Relaxed structures: P212121 KAs(010) on P-3m1 MgBr2(0001)

1 cell of KAs(010) on 6 of MgBr2(0001), with [100] along [1-100]; the film is strained by +3.5% and −0.7% in the plane and −0.9% along its normal. The learned potential PET-MAD placed the film on the substrate, for up to three pairs of terminations. DFT then relaxed up to 6 Å on each side of the interface, with the rest of the substrate held and the rest of the film rigid, and the same atoms of each slab alone.

The interface (28 As, 36 Br, 28 K and 18 Mg atoms), relaxed in r2SCAN+rVV10:
110
Lattice="0 6.6227 0 -11.4709 0 0 0 0 56" pbc="T T F"
Br -9.557 1.105 7.058
Br -5.733 1.105 7.058
Br -1.91 1.105 7.058
Br -11.469 4.416 7.058
Br -7.645 4.416 7.058
Br -3.821 4.416 7.058
Mg -7.647 0.002 8.561
Mg -3.823 0.002 8.561
Mg 0 0.002 8.561
Mg -9.559 3.314 8.561
Mg -5.735 3.314 8.561
Mg -1.912 3.314 8.561
Br -11.468 2.209 10.056
Br -7.645 2.209 10.056
Br -3.821 2.209 10.056
Br -9.557 5.52 10.056
Br -5.733 5.52 10.056
Br -1.909 5.52 10.056
Br -9.559 1.104 13.316
Br -5.735 1.104 13.316
Br -1.912 1.104 13.316
Br -7.647 4.415 13.316
Br -3.824 4.415 13.316
Br 0 4.415 13.316
Mg -7.647 0 14.813
Mg -3.824 0 14.813
Mg 0 0 14.813
Mg -9.559 3.311 14.813
Mg -5.735 3.311 14.813
Mg -1.912 3.311 14.813
Br -7.647 2.208 16.31
Br -3.824 2.208 16.31
Br 0 2.208 16.31
Br -9.559 5.519 16.31
Br -5.735 5.519 16.31
Br -1.912 5.519 16.31
Br -5.739 1.101 19.494
Br -1.892 1.123 19.525
Br -11.463 4.424 19.534
Br -7.681 4.414 19.479
Br -3.794 4.433 19.468
Br -9.574 1.112 19.551
Mg -5.728 3.331 20.918
Mg -9.563 3.33 21.033
Mg -1.909 3.343 21.017
Mg -7.649 6.606 21.002
Mg -3.807 6.617 21.002
Mg -0.013 0.001 21.061
Br -5.732 5.498 22.446
Br -7.63 2.209 22.497
Br -3.821 2.219 22.468
Br -9.545 5.524 22.543
Br -1.922 5.534 22.534
Br -0.007 2.226 22.561
K -5.656 3.295 25.089
As -5.071 0.001 25.912
K -2.185 1.523 25.968
As -3.255 4.931 26.407
As -5.623 1.604 27.775
K -9.025 1.981 27.969
As -3.79 3.267 28.199
K -6.522 4.975 28.236
As -9.595 5.383 29.029
K -3.154 0.015 29.321
K -0.881 3.777 29.526
As -11.25 0.486 29.797
As -8.684 3.814 30.747
K -7.529 0.529 30.991
K -5.185 3.277 31.208
As -10.337 2.049 31.489
As -4.607 6.542 32.344
K -10.913 5.328 32.619
K -1.776 1.509 32.918
As -2.94 4.807 33.081
As -5.515 1.512 34.031
K -6.684 4.822 34.197
K -9.005 2.006 34.489
As -3.855 3.234 34.778
As -9.585 5.358 35.626
K -3.283 6.581 35.907
K -0.95 3.775 36.201
As -11.251 0.477 36.364
As -8.665 3.765 37.319
K -7.513 0.46 37.481
K -5.185 3.277 37.778
As -10.337 2.049 38.059
As -4.607 6.542 38.914
K -10.913 5.328 39.189
K -1.776 1.509 39.488
As -2.94 4.807 39.651
As -5.515 1.512 40.601
K -6.684 4.822 40.767
K -9.005 2.006 41.059
As -3.855 3.234 41.348
As -9.585 5.358 42.196
K -3.283 6.581 42.477
K -0.95 3.775 42.771
As -11.26 0.469 42.946
As -8.709 3.769 43.905
K -7.573 0.486 44.148
K -5.201 3.193 44.263
As -10.371 2.026 44.675
As -4.644 6.343 45.399
K -10.973 5.261 45.714
K -1.934 1.502 45.904
As -2.963 4.686 46.225
As -5.572 1.357 47.003
K -6.806 4.486 47.144
As -3.94 3.055 47.9
K -3.669 6.297 48.958

The strained slab of P212121 KAs(010) alone (28 As and 28 K atoms), relaxed in r2SCAN+rVV10:
56
Lattice="0 6.6227 0 -11.4709 0 0 0 0 38.4" pbc="T T F"
K -4.741 2.995 7.104
As -4.476 6.374 8.13
K -1.599 1.17 8.929
As -2.83 4.681 9.014
As -5.446 1.385 9.816
K -6.468 4.825 10.152
K -8.843 1.927 10.347
As -3.766 3.051 10.636
As -9.499 5.341 11.368
K -3.212 6.498 11.774
K -0.83 3.79 11.879
As -11.173 0.465 12.112
As -8.622 3.779 13.1
K -7.483 0.45 13.327
K -5.151 3.267 13.559
As -10.303 2.039 13.84
As -4.574 6.533 14.694
K -10.879 5.318 14.969
K -1.742 1.499 15.269
As -2.906 4.797 15.432
As -5.481 1.502 16.381
K -6.65 4.812 16.547
K -8.971 1.996 16.84
As -3.821 3.224 17.128
As -9.551 5.349 17.977
K -3.249 6.572 18.258
K -0.916 3.765 18.552
As -11.217 0.467 18.715
As -8.631 3.755 19.669
K -7.479 0.45 19.832
K -5.151 3.267 20.129
As -10.303 2.039 20.41
As -4.574 6.533 21.265
K -10.879 5.318 21.54
K -1.742 1.499 21.839
As -2.906 4.797 22.002
As -5.481 1.502 22.951
K -6.65 4.812 23.118
K -8.971 1.996 23.41
As -3.821 3.224 23.699
As -9.551 5.349 24.547
K -3.249 6.572 24.828
K -0.916 3.765 25.122
As -11.226 0.459 25.296
As -8.675 3.76 26.256
K -7.539 0.477 26.499
K -5.167 3.183 26.614
As -10.337 2.017 27.026
As -4.611 6.334 27.75
K -10.939 5.251 28.064
K -1.9 1.492 28.255
As -2.93 4.676 28.576
As -5.538 1.347 29.353
K -6.772 4.477 29.495
As -3.906 3.045 30.251
K -3.636 6.287 31.308
